Relaxed structures from a DFT study of an adlayer of CH3C on Hf/N-terminated HfN(100)

They can include metastable forms and reference structures, such as a clean host or a free molecule. Learned potentials proposed many of the starting structures, and made any amorphous part.

A slab (C20H30Hf40N40), relaxed in rev-vdW-DF2 with the first 40 atoms held:
130
Lattice="10.1277 0 0 0 10.1277 0 0 0 22.5" pbc="T T F"
N 0.01 0 6
Hf 5.074 0 6
N 3.048 1.013 6
Hf 8.112 1.013 6
Hf 1.023 2.026 6
N 6.087 2.026 6
Hf 4.061 3.038 6
N 9.125 3.038 6
N 2.035 4.051 6
Hf 7.099 4.051 6
Hf 0.01 5.064 6
N 5.074 5.064 6
Hf 3.048 6.077 6
N 8.112 6.077 6
N 1.023 7.089 6
Hf 6.087 7.089 6
N 4.061 8.102 6
Hf 9.125 8.102 6
Hf 2.035 9.115 6
N 7.099 9.115 6
Hf 0.01 0 8.265
N 5.074 0 8.265
Hf 3.048 1.013 8.265
N 8.112 1.013 8.265
N 1.023 2.026 8.265
Hf 6.087 2.026 8.265
N 4.061 3.038 8.265
Hf 9.125 3.038 8.265
Hf 2.035 4.051 8.265
N 7.099 4.051 8.265
N 0.01 5.064 8.265
Hf 5.074 5.064 8.265
N 3.048 6.077 8.265
Hf 8.112 6.077 8.265
Hf 1.023 7.089 8.265
N 6.087 7.089 8.265
Hf 4.061 8.102 8.265
N 9.125 8.102 8.265
N 2.035 9.115 8.265
Hf 7.099 9.115 8.265
Hf 8.102 0.993 10.477
Hf 1.012 1.979 10.507
Hf 4.049 3.03 10.481
Hf 7.113 4.035 10.492
Hf 0.029 5.024 10.505
Hf 3.082 6.055 10.51
Hf 6.126 7.053 10.49
Hf 9.152 8.064 10.475
Hf 2.039 9.082 10.483
Hf 5.065 10.103 10.464
N 3.035 1.004 10.586
N 6.069 2.024 10.593
N 9.123 3.019 10.622
N 2.047 4.042 10.623
N 5.101 5.056 10.623
N 8.142 6.055 10.617
N 1.048 7.057 10.625
N 4.076 8.083 10.61
N 7.096 9.101 10.599
N 10.123 10.109 10.583
N 4.948 0.058 12.682
N 7.894 1.042 12.677
N 0.951 2.037 12.744
N 4.076 3.197 12.684
N 7.185 4.124 12.689
N 0.115 5.099 12.715
N 6.092 7.149 12.692
N 9.023 8.125 12.698
N 1.928 9.104 12.7
Hf 5.92 1.991 12.833
N 3.267 6.138 12.783
Hf 4.155 8.175 12.833
Hf 7.113 9.139 12.831
Hf 10.076 10.076 12.846
Hf 2.945 0.952 12.853
Hf 9.021 2.944 12.899
Hf 2.014 3.989 12.876
Hf 5.211 5.073 12.861
Hf 8.276 6.082 12.884
Hf 1.213 7.054 12.901
C 8.5 0.751 14.009
C 1.147 1.332 14.046
C 3.83 2.532 13.978
C 6.811 3.546 14.007
C 6.487 6.603 14.033
C 9.638 7.768 13.998
C 2.538 8.819 14.032
C 5.511 9.86 14.029
C 9.828 4.557 14.053
C 2.672 5.628 14.08
H 7.973 8.607 15.145
H 4.719 4.112 15.223
H 4.874 7.509 15.248
H 3.898 0.587 15.274
C 1.037 2.068 15.347
C 4.196 3.153 15.304
C 5.915 7.168 15.315
C 8.92 8.079 15.29
H 0.987 9.681 15.318
C 4.839 0.03 15.354
C 7.888 0.968 15.373
H 7.087 1.714 15.403
H 1.643 2.985 15.393
C 7.262 4.056 15.361
C 0.073 5.136 15.399
H 7.49 5.127 15.384
H 0.521 6.133 15.358
C 1.834 8.988 15.361
C 3.107 6.022 15.47
H 0.013 2.37 15.626
H 3.113 7.098 15.674
H 7.474 0.054 15.825
H 8.143 3.53 15.757
H 4.078 5.635 15.796
H 1.444 8.046 15.778
H 6.463 8.015 15.755
H 4.877 2.501 15.874
H 8.672 7.171 15.865
H 4.611 9.241 15.916
H 5.5 0.613 16.012
H 3.327 3.321 15.96
H 0.768 4.49 15.959
H 9.315 5.217 16.046
H 9.508 8.724 15.964
H 8.676 1.299 16.068
H 6.462 3.88 16.099
H 5.923 6.376 16.083
H 2.54 9.383 16.11
H 1.419 1.42 16.154
H 2.385 5.579 16.17

A slab (C20H30Hf40N40), relaxed in rev-vdW-DF2 with the first 40 atoms held:
130
Lattice="10.1277 0 0 0 10.1277 0 0 0 22.5" pbc="T T F"
N 0.01 0 6
Hf 5.074 0 6
N 3.048 1.013 6
Hf 8.112 1.013 6
Hf 1.023 2.026 6
N 6.087 2.026 6
Hf 4.061 3.038 6
N 9.125 3.038 6
N 2.035 4.051 6
Hf 7.099 4.051 6
Hf 0.01 5.064 6
N 5.074 5.064 6
Hf 3.048 6.077 6
N 8.112 6.077 6
N 1.023 7.089 6
Hf 6.087 7.089 6
N 4.061 8.102 6
Hf 9.125 8.102 6
Hf 2.035 9.115 6
N 7.099 9.115 6
Hf 0.01 0 8.265
N 5.074 0 8.265
Hf 3.048 1.013 8.265
N 8.112 1.013 8.265
N 1.023 2.026 8.265
Hf 6.087 2.026 8.265
N 4.061 3.038 8.265
Hf 9.125 3.038 8.265
Hf 2.035 4.051 8.265
N 7.099 4.051 8.265
N 0.01 5.064 8.265
Hf 5.074 5.064 8.265
N 3.048 6.077 8.265
Hf 8.112 6.077 8.265
Hf 1.023 7.089 8.265
N 6.087 7.089 8.265
Hf 4.061 8.102 8.265
N 9.125 8.102 8.265
N 2.035 9.115 8.265
Hf 7.099 9.115 8.265
Hf 5.063 0 10.507
Hf 8.107 0.994 10.484
Hf 1.01 2.013 10.473
Hf 4.046 3.052 10.476
Hf 7.078 4.044 10.486
Hf 10.107 5.045 10.472
Hf 3.053 6.106 10.511
Hf 6.061 7.101 10.537
Hf 9.102 8.081 10.482
Hf 2.048 9.116 10.486
N 3.055 1.023 10.6
N 6.094 2.015 10.623
N 9.116 3.021 10.623
N 2.021 4.062 10.592
N 5.062 5.072 10.594
N 8.091 6.067 10.616
N 1.013 7.095 10.588
N 4.061 8.109 10.618
N 7.085 9.111 10.602
N 0.011 10.121 10.598
N 5.175 0.008 12.716
N 1.057 2.119 12.673
N 4.157 3.032 12.686
N 7.209 3.924 12.716
N 0.002 5.144 12.674
N 6.111 7.051 12.746
N 9.105 8.189 12.693
N 2.167 9.23 12.685
N 8.278 0.882 12.755
Hf 1.94 4.109 12.798
N 2.905 6.117 12.773
Hf 0.911 7.131 12.813
Hf 7.135 9.129 12.837
Hf 0.144 10.063 12.822
Hf 3.031 1.147 12.877
Hf 6.086 2.021 12.867
Hf 9.143 2.881 12.882
Hf 4.977 5.049 12.89
Hf 8.076 5.932 12.874
Hf 4.06 8.142 12.966
C 0.87 1.513 14.035
C 3.488 3.276 13.992
C 6.656 4.391 14.042
C 10.026 4.494 14.015
C 9.026 7.483 13.999
C 1.713 8.687 13.998
C 4.584 0.295 14.055
C 7.667 1.274 14.082
C 3.661 6.303 14.095
C 6.032 7.752 14.069
H 5.159 2.545 15.203
H 0.595 6.2 15.243
H 9.787 9.121 15.22
C 4.197 3.052 15.305
C 0.027 5.265 15.313
C 9.121 8.248 15.28
C 2.208 9.156 15.348
H 2.479 0.088 15.396
C 5.244 0.067 15.394
H 9.29 0.688 15.446
C 0.993 2.194 15.381
H 1.721 3.011 15.415
H 8.282 3.713 15.351
C 7.222 3.995 15.382
C 3.014 6.057 15.422
C 6.166 7.054 15.393
H 6.094 9.51 15.356
C 8.245 1.001 15.451
H 2.587 5.045 15.524
H 5.58 6.131 15.458
H 7.206 6.786 15.649
H 2.229 6.777 15.692
H 3.084 8.59 15.705
H 8.146 8.59 15.662
H 0.046 2.601 15.765
H 4.409 3.991 15.841
H 9.184 5.544 15.755
H 5.61 0.984 15.879
H 6.689 3.167 15.875
H 7.678 0.255 16.023
H 3.598 2.416 15.979
H 1.308 1.437 16.12
H 8.209 1.911 16.065
H 0.542 4.646 16.064
H 7.132 4.845 16.076
H 9.546 7.617 16.078
H 1.418 8.978 16.098
H 4.513 9.767 16.099
H 3.783 6.149 16.206
H 5.807 7.729 16.188

A slab (C20H30Hf40N40), relaxed in rev-vdW-DF2 with the first 40 atoms held:
130
Lattice="10.1277 0 0 0 10.1277 0 0 0 22.5" pbc="T T F"
N 0.01 0 6
Hf 5.074 0 6
N 3.048 1.013 6
Hf 8.112 1.013 6
Hf 1.023 2.026 6
N 6.087 2.026 6
Hf 4.061 3.038 6
N 9.125 3.038 6
N 2.035 4.051 6
Hf 7.099 4.051 6
Hf 0.01 5.064 6
N 5.074 5.064 6
Hf 3.048 6.077 6
N 8.112 6.077 6
N 1.023 7.089 6
Hf 6.087 7.089 6
N 4.061 8.102 6
Hf 9.125 8.102 6
Hf 2.035 9.115 6
N 7.099 9.115 6
Hf 0.01 0 8.265
N 5.074 0 8.265
Hf 3.048 1.013 8.265
N 8.112 1.013 8.265
N 1.023 2.026 8.265
Hf 6.087 2.026 8.265
N 4.061 3.038 8.265
Hf 9.125 3.038 8.265
Hf 2.035 4.051 8.265
N 7.099 4.051 8.265
N 0.01 5.064 8.265
Hf 5.074 5.064 8.265
N 3.048 6.077 8.265
Hf 8.112 6.077 8.265
Hf 1.023 7.089 8.265
N 6.087 7.089 8.265
Hf 4.061 8.102 8.265
N 9.125 8.102 8.265
N 2.035 9.115 8.265
Hf 7.099 9.115 8.265
Hf 8.144 0.997 10.486
Hf 1.039 2.027 10.499
Hf 4.08 3.029 10.474
Hf 7.12 4.049 10.469
Hf 0.023 5.061 10.474
Hf 3.046 6.08 10.502
Hf 6.061 7.091 10.505
Hf 9.132 8.115 10.486
Hf 2.049 9.12 10.52
Hf 5.068 10.088 10.524
N 0.03 0.017 10.636
N 3.063 1.007 10.574
N 6.103 2.005 10.611
N 9.134 3.033 10.624
N 2.035 4.061 10.615
N 5.068 5.052 10.604
N 8.115 6.074 10.563
N 1.025 7.103 10.603
N 4.06 8.095 10.614
N 7.1 9.107 10.59
N 8.114 0.825 12.72
N 0.942 2.159 12.713
N 3.98 3.068 12.679
N 7.069 3.929 12.667
N 10.021 5.15 12.709
N 2.891 6.126 12.713
N 6.011 6.974 12.716
N 9.21 8.29 12.674
N 2.078 9.212 12.707
Hf 6.206 1.944 12.802
Hf 8.04 6.092 12.81
Hf 7.145 8.972 12.81
N 5.182 10.086 12.777
Hf 0.115 0.123 12.909
Hf 3.143 1.065 12.857
Hf 9.114 3.173 12.884
Hf 2.05 4.089 12.87
Hf 5.113 4.934 12.87
Hf 0.893 7.09 12.856
Hf 4.035 8.04 12.96
C 8.343 1.513 14.024
C 1.47 1.696 14.044
C 4.657 2.835 13.979
C 7.311 4.524 14.023
C 3.532 5.798 14.021
C 8.899 7.642 13.972
C 1.687 8.691 14.036
C 0.447 4.797 14.075
C 5.928 7.655 14.059
C 4.432 9.962 14.073
H 2.991 3.604 15.186
C 8.054 0.838 15.346
H 9.991 2.449 15.347
C 3.939 3.061 15.288
H 2.019 6.732 15.308
C 9.243 8.231 15.316
H 9.679 9.237 15.273
H 7.611 9.965 15.253
H 2.422 0.099 15.43
C 5.098 0.059 15.389
C 0.9 2.097 15.388
H 6.425 3.04 15.385
C 7.157 3.853 15.367
C 9.991 5.157 15.423
H 9.003 5.623 15.382
C 2.935 6.138 15.367
C 6.112 6.935 15.367
C 2.148 9.17 15.398
H 5.538 1.066 15.482
H 5.52 6.01 15.45
H 7.156 6.667 15.599
H 5.88 9.455 15.631
H 3.695 2.122 15.812
H 8.097 3.445 15.769
H 9.986 7.62 15.849
H 3.002 8.605 15.797
H 1.478 2.876 15.913
H 8.955 0.73 15.969
H 7.353 1.414 15.966
H 4.553 3.67 15.975
H 2.699 5.245 15.969
H 0.522 5.828 15.995
H 3.648 6.72 15.975
H 8.361 8.281 15.975
H 0.911 1.224 16.062
H 9.899 4.261 16.056
H 6.826 4.608 16.098
H 1.338 9.012 16.129
H 5.764 7.6 16.176
H 4.351 10.118 16.193
